Relaxed structures from a DFT study of Al(CH3CH(CH2)CH3) adsorbed on Al-terminated θ-CuAl2(001)

They can include metastable forms and reference structures, such as a clean host or a free molecule. Learned potentials proposed many of the starting structures, and made any amorphous part.

A slab (Al65C4Cu24H9), relaxed in rev-vdW-DF2 with the first 48 atoms held:
102
Lattice="12.0884 0 0 0 12.0884 0 0 0 25" pbc="T T F"
Al 3.979 0.957 6
Al 10.023 0.957 6
Al 0.957 2.065 6
Al 7.001 2.065 6
Al 5.088 3.979 6
Al 11.132 3.979 6
Al 2.065 5.088 6
Al 8.11 5.088 6
Al 3.979 7.001 6
Al 10.023 7.001 6
Al 0.957 8.11 6
Al 7.001 8.11 6
Al 5.088 10.023 6
Al 11.132 10.023 6
Al 2.065 11.132 6
Al 8.11 11.132 6
Cu 0 0 7.218
Cu 6.044 0 7.218
Cu 3.022 3.022 7.218
Cu 9.066 3.022 7.218
Cu 0 6.044 7.218
Cu 6.044 6.044 7.218
Cu 3.022 9.066 7.218
Cu 9.066 9.066 7.218
Al 2.065 0.957 8.435
Al 8.11 0.957 8.435
Al 5.088 2.065 8.435
Al 11.132 2.065 8.435
Al 0.957 3.979 8.435
Al 7.001 3.979 8.435
Al 3.979 5.088 8.435
Al 10.023 5.088 8.435
Al 2.065 7.001 8.435
Al 8.11 7.001 8.435
Al 5.088 8.11 8.435
Al 11.132 8.11 8.435
Al 0.957 10.023 8.435
Al 7.001 10.023 8.435
Al 3.979 11.132 8.435
Al 10.023 11.132 8.435
Cu 0 0 9.653
Cu 6.044 0 9.653
Cu 3.022 3.022 9.653
Cu 9.066 3.022 9.653
Cu 0 6.044 9.653
Cu 6.044 6.044 9.653
Cu 3.022 9.066 9.653
Cu 9.066 9.066 9.653
Al 10.015 0.943 10.804
Al 0.953 2.068 10.809
Al 7.017 2.095 10.78
Al 5.117 3.995 10.78
Al 11.121 3.986 10.814
Al 2.08 5.094 10.804
Al 3.966 6.993 10.804
Al 0.926 8.093 10.781
Al 7.009 8.099 10.816
Al 5.09 10.019 10.809
Al 11.115 9.992 10.782
Al 8.116 11.146 10.803
Al 3.981 0.959 10.865
Al 8.108 5.086 10.897
Al 10.016 6.994 10.869
Al 2.062 11.128 10.866
Cu 9.088 3.04 12.114
Cu 12.073 6.016 12.109
Cu 6.064 6.068 12.116
Cu 9.036 9.05 12.11
Cu 6.036 0.084 12.154
Cu 3.105 3.014 12.154
Cu 2.937 9.072 12.155
Cu 0.006 12.004 12.155
Al 2.093 0.927 13.129
Al 8.16 0.956 13.119
Al 11.187 2.016 13.101
Al 5.491 2.469 13.069
Al 1.003 3.92 13.1
Al 3.98 5.138 13.12
Al 2.067 6.947 13.12
Al 5.036 8.165 13.102
Al 0.548 9.614 13.073
Al 6.941 10.072 13.1
Al 9.97 11.131 13.12
Al 3.95 11.159 13.129
Al 10.398 4.712 13.443
Al 7.728 7.383 13.454
Al 10.676 7.657 13.526
Al 7.441 4.421 13.579
Al 9.057 6.034 15.232
H 11.756 6.708 16.396
H 10.01 8.634 16.466
C 9.126 6.054 17.228
H 9.294 5.01 17.545
C 11.599 6.579 17.483
H 8.114 6.324 17.58
C 9.909 8.449 17.551
H 11.802 5.524 17.724
H 8.891 8.748 17.846
C 10.174 6.977 17.874
H 0.258 7.199 18.001
H 10.623 9.109 18.067
H 10.09 6.861 18.973

A slab (Al65C4Cu24H9), relaxed in rev-vdW-DF2 with the first 48 atoms held:
102
Lattice="12.0884 0 0 0 12.0884 0 0 0 25" pbc="T T F"
Al 3.979 0.957 6
Al 10.023 0.957 6
Al 0.957 2.065 6
Al 7.001 2.065 6
Al 5.088 3.979 6
Al 11.132 3.979 6
Al 2.065 5.088 6
Al 8.11 5.088 6
Al 3.979 7.001 6
Al 10.023 7.001 6
Al 0.957 8.11 6
Al 7.001 8.11 6
Al 5.088 10.023 6
Al 11.132 10.023 6
Al 2.065 11.132 6
Al 8.11 11.132 6
Cu 0 0 7.218
Cu 6.044 0 7.218
Cu 3.022 3.022 7.218
Cu 9.066 3.022 7.218
Cu 0 6.044 7.218
Cu 6.044 6.044 7.218
Cu 3.022 9.066 7.218
Cu 9.066 9.066 7.218
Al 2.065 0.957 8.435
Al 8.11 0.957 8.435
Al 5.088 2.065 8.435
Al 11.132 2.065 8.435
Al 0.957 3.979 8.435
Al 7.001 3.979 8.435
Al 3.979 5.088 8.435
Al 10.023 5.088 8.435
Al 2.065 7.001 8.435
Al 8.11 7.001 8.435
Al 5.088 8.11 8.435
Al 11.132 8.11 8.435
Al 0.957 10.023 8.435
Al 7.001 10.023 8.435
Al 3.979 11.132 8.435
Al 10.023 11.132 8.435
Cu 0 0 9.653
Cu 6.044 0 9.653
Cu 3.022 3.022 9.653
Cu 9.066 3.022 9.653
Cu 0 6.044 9.653
Cu 6.044 6.044 9.653
Cu 3.022 9.066 9.653
Cu 9.066 9.066 9.653
Al 3.958 0.944 10.799
Al 10.012 0.946 10.827
Al 0.942 2.081 10.802
Al 6.988 2.073 10.824
Al 5.097 3.965 10.809
Al 11.141 3.971 10.825
Al 2.07 5.101 10.812
Al 8.119 5.097 10.825
Al 3.972 6.983 10.828
Al 10.012 6.99 10.808
Al 6.997 8.116 10.803
Al 5.108 10.02 10.819
Al 11.15 10.011 10.81
Al 8.125 11.144 10.803
Al 0.959 8.114 10.855
Al 2.052 11.128 10.854
Cu 12.078 0.009 12.125
Cu 3.018 3.025 12.101
Cu 9.063 3.018 12.136
Cu 6.042 6.033 12.125
Cu 12.08 6.047 12.128
Cu 3.052 9.055 12.095
Cu 9.074 9.061 12.1
Cu 6.043 12.086 12.122
Al 8.154 0.898 13.099
Al 2.047 0.987 13.111
Al 5.079 2.068 13.114
Al 11.182 2.123 13.1
Al 6.942 3.92 13.097
Al 0.954 3.973 13.117
Al 3.952 5.093 13.092
Al 9.97 5.135 13.102
Al 8.12 6.995 13.114
Al 5.213 8.142 13.113
Al 11.148 8.141 13.085
Al 7.032 10.03 13.11
Al 10.01 11.127 13.118
Al 3.941 11.25 13.126
Al 2.048 6.922 13.204
Al 0.866 10.075 13.248
Al 2.959 9.116 14.579
H 5.154 10.988 15.81
H 2.692 11.608 16.306
C 3.393 8.863 16.523
H 4.139 8.051 16.572
H 5.986 9.799 16.838
C 5.228 10.598 16.842
H 2.463 8.459 16.962
C 3.87 10.085 17.323
C 2.831 11.207 17.326
H 5.593 11.418 17.478
H 1.853 10.85 17.682
H 3.147 12.042 17.971
H 4 9.75 18.372

A slab (Al65C4Cu24H9), relaxed in rev-vdW-DF2 with the first 48 atoms held:
102
Lattice="12.0884 0 0 0 12.0884 0 0 0 25" pbc="T T F"
Al 3.979 0.957 6
Al 10.023 0.957 6
Al 0.957 2.065 6
Al 7.001 2.065 6
Al 5.088 3.979 6
Al 11.132 3.979 6
Al 2.065 5.088 6
Al 8.11 5.088 6
Al 3.979 7.001 6
Al 10.023 7.001 6
Al 0.957 8.11 6
Al 7.001 8.11 6
Al 5.088 10.023 6
Al 11.132 10.023 6
Al 2.065 11.132 6
Al 8.11 11.132 6
Cu 0 0 7.218
Cu 6.044 0 7.218
Cu 3.022 3.022 7.218
Cu 9.066 3.022 7.218
Cu 0 6.044 7.218
Cu 6.044 6.044 7.218
Cu 3.022 9.066 7.218
Cu 9.066 9.066 7.218
Al 2.065 0.957 8.435
Al 8.11 0.957 8.435
Al 5.088 2.065 8.435
Al 11.132 2.065 8.435
Al 0.957 3.979 8.435
Al 7.001 3.979 8.435
Al 3.979 5.088 8.435
Al 10.023 5.088 8.435
Al 2.065 7.001 8.435
Al 8.11 7.001 8.435
Al 5.088 8.11 8.435
Al 11.132 8.11 8.435
Al 0.957 10.023 8.435
Al 7.001 10.023 8.435
Al 3.979 11.132 8.435
Al 10.023 11.132 8.435
Cu 0 0 9.653
Cu 6.044 0 9.653
Cu 3.022 3.022 9.653
Cu 9.066 3.022 9.653
Cu 0 6.044 9.653
Cu 6.044 6.044 9.653
Cu 3.022 9.066 9.653
Cu 9.066 9.066 9.653
Al 3.961 0.94 10.807
Al 10.001 0.955 10.819
Al 0.969 2.066 10.844
Al 6.99 2.075 10.808
Al 5.101 3.966 10.826
Al 11.149 3.965 10.803
Al 2.08 5.103 10.803
Al 8.12 5.096 10.824
Al 3.968 6.993 10.827
Al 10.013 6.986 10.805
Al 0.954 8.119 10.811
Al 6.993 8.119 10.823
Al 5.101 10.011 10.807
Al 11.145 10.006 10.831
Al 8.115 11.139 10.806
Al 2.058 11.13 10.863
Cu 12.056 0.003 12.095
Cu 3.035 3.03 12.122
Cu 9.068 3.022 12.125
Cu 0.003 6.036 12.099
Cu 6.045 6.04 12.136
Cu 3.035 9.065 12.128
Cu 9.076 9.058 12.125
Cu 6.04 12.081 12.102
Al 8.083 0.964 13.119
Al 5.103 2.059 13.115
Al 11.174 2.178 13.123
Al 6.955 3.921 13.097
Al 0.979 4 13.116
Al 3.921 5.15 13.095
Al 10.017 5.104 13.106
Al 2.057 6.999 13.126
Al 8.158 6.956 13.104
Al 11.165 8.106 13.081
Al 5.147 8.158 13.102
Al 6.999 10.016 13.117
Al 3.97 11.154 13.09
Al 9.904 11.165 13.118
Al 2.16 0.997 13.223
Al 0.989 9.926 13.221
Al 0.099 12.061 14.579
H 10.762 9.669 15.9
C 11.64 0.217 16.495
H 10.658 0.721 16.479
H 1.179 9.984 16.486
H 9.524 10.55 16.831
H 0.273 0.944 16.908
C 10.511 10.066 16.901
C 11.585 11.047 17.374
C 0.861 10.362 17.474
H 10.425 9.206 17.584
H 1.635 11.059 17.831
H 0.829 9.505 18.163
H 11.304 11.377 18.394

A slab (Al65C4Cu24H9), relaxed in rev-vdW-DF2 with the first 48 atoms held:
102
Lattice="12.0884 0 0 0 12.0884 0 0 0 25" pbc="T T F"
Al 3.979 0.957 6
Al 10.023 0.957 6
Al 0.957 2.065 6
Al 7.001 2.065 6
Al 5.088 3.979 6
Al 11.132 3.979 6
Al 2.065 5.088 6
Al 8.11 5.088 6
Al 3.979 7.001 6
Al 10.023 7.001 6
Al 0.957 8.11 6
Al 7.001 8.11 6
Al 5.088 10.023 6
Al 11.132 10.023 6
Al 2.065 11.132 6
Al 8.11 11.132 6
Cu 0 0 7.218
Cu 6.044 0 7.218
Cu 3.022 3.022 7.218
Cu 9.066 3.022 7.218
Cu 0 6.044 7.218
Cu 6.044 6.044 7.218
Cu 3.022 9.066 7.218
Cu 9.066 9.066 7.218
Al 2.065 0.957 8.435
Al 8.11 0.957 8.435
Al 5.088 2.065 8.435
Al 11.132 2.065 8.435
Al 0.957 3.979 8.435
Al 7.001 3.979 8.435
Al 3.979 5.088 8.435
Al 10.023 5.088 8.435
Al 2.065 7.001 8.435
Al 8.11 7.001 8.435
Al 5.088 8.11 8.435
Al 11.132 8.11 8.435
Al 0.957 10.023 8.435
Al 7.001 10.023 8.435
Al 3.979 11.132 8.435
Al 10.023 11.132 8.435
Cu 0 0 9.653
Cu 6.044 0 9.653
Cu 3.022 3.022 9.653
Cu 9.066 3.022 9.653
Cu 0 6.044 9.653
Cu 6.044 6.044 9.653
Cu 3.022 9.066 9.653
Cu 9.066 9.066 9.653
Al 3.968 0.949 10.824
Al 10.008 0.942 10.803
Al 0.939 2.079 10.803
Al 6.988 2.078 10.826
Al 5.099 3.969 10.807
Al 11.12 3.979 10.845
Al 2.087 5.088 10.82
Al 8.127 5.103 10.808
Al 3.973 6.993 10.806
Al 0.944 8.127 10.83
Al 6.987 8.122 10.807
Al 5.096 10.013 10.824
Al 11.134 10.014 10.81
Al 2.076 11.147 10.805
Al 8.12 11.14 10.827
Al 10.029 7.001 10.861
Cu 6.043 0.004 12.136
Cu 12.085 0.008 12.099
Cu 3.02 3.022 12.124
Cu 9.054 3.014 12.123
Cu 0.031 6.044 12.095
Cu 6.048 6.051 12.102
Cu 3.013 9.074 12.124
Cu 9.054 9.067 12.127
Al 2.071 0.941 13.106
Al 8.168 0.895 13.095
Al 11.112 2.045 13.115
Al 5.133 2.123 13.098
Al 0.917 3.868 13.127
Al 6.985 3.985 13.115
Al 4.007 5.077 13.12
Al 2.187 6.966 13.117
Al 8.12 6.978 13.089
Al 5.091 8.117 13.116
Al 0.926 10.029 13.082
Al 6.943 9.975 13.102
Al 10.031 11.133 13.125
Al 3.93 11.177 13.104
Al 9.93 5.047 13.225
Al 11.104 8.208 13.214
Al 11.997 6.069 14.577
H 1.351 8.47 15.878
H 10.923 8.194 16.443
H 1.411 5.338 16.504
C 0.435 5.854 16.503
H 2.568 7.59 16.836
H 11.79 5.141 16.921
C 1.586 8.087 16.887
C 0.496 7.125 17.363
C 11.228 7.828 17.44
H 1.675 8.955 17.558
H 10.442 7.145 17.799
H 11.263 8.695 18.116
H 0.763 6.807 18.391

A slab (Al65C4Cu24H9), relaxed in rev-vdW-DF2 with the first 48 atoms held:
102
Lattice="12.0884 0 0 0 12.0884 0 0 0 25" pbc="T T F"
Al 3.979 0.957 6
Al 10.023 0.957 6
Al 0.957 2.065 6
Al 7.001 2.065 6
Al 5.088 3.979 6
Al 11.132 3.979 6
Al 2.065 5.088 6
Al 8.11 5.088 6
Al 3.979 7.001 6
Al 10.023 7.001 6
Al 0.957 8.11 6
Al 7.001 8.11 6
Al 5.088 10.023 6
Al 11.132 10.023 6
Al 2.065 11.132 6
Al 8.11 11.132 6
Cu 0 0 7.218
Cu 6.044 0 7.218
Cu 3.022 3.022 7.218
Cu 9.066 3.022 7.218
Cu 0 6.044 7.218
Cu 6.044 6.044 7.218
Cu 3.022 9.066 7.218
Cu 9.066 9.066 7.218
Al 2.065 0.957 8.435
Al 8.11 0.957 8.435
Al 5.088 2.065 8.435
Al 11.132 2.065 8.435
Al 0.957 3.979 8.435
Al 7.001 3.979 8.435
Al 3.979 5.088 8.435
Al 10.023 5.088 8.435
Al 2.065 7.001 8.435
Al 8.11 7.001 8.435
Al 5.088 8.11 8.435
Al 11.132 8.11 8.435
Al 0.957 10.023 8.435
Al 7.001 10.023 8.435
Al 3.979 11.132 8.435
Al 10.023 11.132 8.435
Cu 0 0 9.653
Cu 6.044 0 9.653
Cu 3.022 3.022 9.653
Cu 9.066 3.022 9.653
Cu 0 6.044 9.653
Cu 6.044 6.044 9.653
Cu 3.022 9.066 9.653
Cu 9.066 9.066 9.653
Al 3.961 0.941 10.807
Al 10.001 0.955 10.819
Al 0.969 2.067 10.844
Al 6.989 2.075 10.808
Al 5.101 3.966 10.826
Al 11.149 3.965 10.803
Al 2.08 5.103 10.803
Al 8.12 5.096 10.824
Al 3.968 6.993 10.827
Al 10.012 6.986 10.806
Al 0.954 8.12 10.81
Al 6.992 8.119 10.823
Al 5.101 10.011 10.807
Al 11.144 10.006 10.831
Al 8.115 11.139 10.806
Al 2.059 11.131 10.863
Cu 12.057 0.003 12.095
Cu 3.035 3.031 12.122
Cu 9.068 3.022 12.124
Cu 0.003 6.037 12.099
Cu 6.045 6.04 12.136
Cu 3.034 9.066 12.128
Cu 9.075 9.057 12.124
Cu 6.041 12.081 12.102
Al 8.085 0.963 13.118
Al 5.103 2.058 13.115
Al 11.174 2.179 13.123
Al 6.955 3.921 13.097
Al 0.979 4.001 13.116
Al 10.018 5.103 13.107
Al 3.92 5.15 13.095
Al 2.056 7 13.126
Al 8.158 6.955 13.103
Al 11.163 8.105 13.083
Al 5.145 8.158 13.102
Al 6.998 10.015 13.116
Al 3.97 11.155 13.089
Al 9.905 11.162 13.12
Al 2.161 0.998 13.223
Al 0.985 9.926 13.219
Al 0.096 12.065 14.577
H 10.777 9.672 15.923
C 11.647 0.226 16.495
H 10.659 0.72 16.483
H 1.201 10.004 16.477
H 0.275 0.963 16.899
C 10.539 10.069 16.927
H 9.547 10.545 16.871
C 11.612 11.06 17.381
C 0.894 10.385 17.467
H 10.47 9.211 17.613
H 1.668 11.09 17.808
H 0.877 9.532 18.161
H 11.342 11.393 18.403
